Relaxed point defects in ZnBe3Se4 (I-42m)

Each is one defect in a periodic cell, named by the atoms that it adds and removes. Nearby atoms may have rearranged, and its site needn't be the most stable one. Unless it was free, the lattice is the bulk crystal's, which may come from another functional.

One Se vacancy (Be24Se31Zn8), relaxed in r2SCAN:
63
Lattice="-10.5894 0 0 0 -10.5894 0 15.8842 15.8842 10.5445" pbc="T T T"
Zn -5.347 -5.347 0.013
Be -2.587 -2.587 0.02
Zn -9.908 -9.908 0.347
Se -6.812 -6.812 1.349
Se -1.437 -6.68 1.35
Se -6.68 -1.437 1.35
Se -1.288 -1.288 1.308
Se -3.892 -3.892 1.357
Se 1.393 -3.893 1.365
Se -3.893 1.393 1.365
Be -2.677 -5.276 2.631
Be 2.625 -5.32 2.588
Be -5.276 -2.677 2.631
Be -0.048 -2.624 2.573
Be -2.624 -0.048 2.573
Be -5.32 2.625 2.588
Be 2.803 -0.221 2.763
Be -0.221 2.803 2.763
Se -1.247 -4.051 3.874
Se 4.033 -4.08 3.861
Se -4.051 -1.247 3.874
Se 1.23 -1.246 3.869
Se -1.246 1.23 3.869
Se 4.022 1.229 3.869
Se -4.08 4.033 3.861
Se 1.229 4.022 3.869
Be 0.009 0.009 5.277
Be 5.295 -0.015 5.275
Zn 2.635 2.635 5.291
Zn 7.915 2.642 5.269
Be -0.015 5.295 5.275
Be 5.284 5.284 5.259
Zn 2.642 7.915 5.269
Zn 7.925 7.925 5.265
Se 4.048 4.048 6.648
Se 9.339 4.035 6.641
Se 6.522 6.522 6.638
Se 4.035 9.339 6.641
Se 9.341 9.341 6.635
Se 1.235 1.235 6.663
Se 6.522 1.248 6.665
Se 1.248 6.522 6.665
Be 10.583 2.644 7.917
Be 7.915 5.248 7.909
Be 5.248 7.915 7.909
Be 10.576 7.936 7.904
Be 2.644 10.583 7.917
Be 7.936 10.576 7.904
Be 5.305 2.698 7.957
Be 2.698 5.305 7.957
Se 9.152 6.675 9.145
Se 6.675 9.152 9.145
Se 12.002 3.887 9.161
Se 6.661 3.976 9.235
Se 3.976 6.661 9.235
Se 11.981 9.17 9.163
Se 3.887 12.002 9.161
Se 9.17 11.981 9.163
Zn 10.593 5.305 10.514
Be 7.773 7.773 10.525
Be 13.246 7.899 10.501
Zn 5.305 10.593 10.514
Be 7.899 13.246 10.501
